Relaxed crystal structures

LiLa4CoO8 (Cmmm), relaxed in r2SCAN+U:
{"group": "Cmmm", "cell": {"a": 5.301, "b": 12.978, "c": 5.304}, "sites": [["Li", "2a", 0, 0, 0], ["La", "4i", 0, 0.3618, 0], ["La", "4j", 0, 0.1372, 0.5], ["Co", "2c", 0.5, 0, 0.5], ["O", "4i", 0, 0.1804, 0], ["O", "4j", 0, 0.3211, 0.5], ["O", "8o", 0.2546, 0, 0.2556]]}

Li4CoPtO6 (C2), relaxed in r2SCAN+U:
{"group": "C2", "cell": {"a": 5.028, "b": 8.718, "c": 4.995, "beta": 109.62}, "sites": [["Li", "2a", 0, 0.5, 0], ["Li", "2b", 0, 0.0091, 0.5], ["Li", "2b", 0, 0.6608, 0.5], ["Li", "2b", 0, 0.3357, 0.5], ["Co", "2a", 0, 0.1673, 0], ["Pt", "2a", 0, 0.8339, 0], ["O", "4c", 0.2269, 0.0091, 0.2296], ["O", "4c", 0.2375, 0.3211, 0.2284], ["O", "4c", 0.2627, 0.6707, 0.225]]}
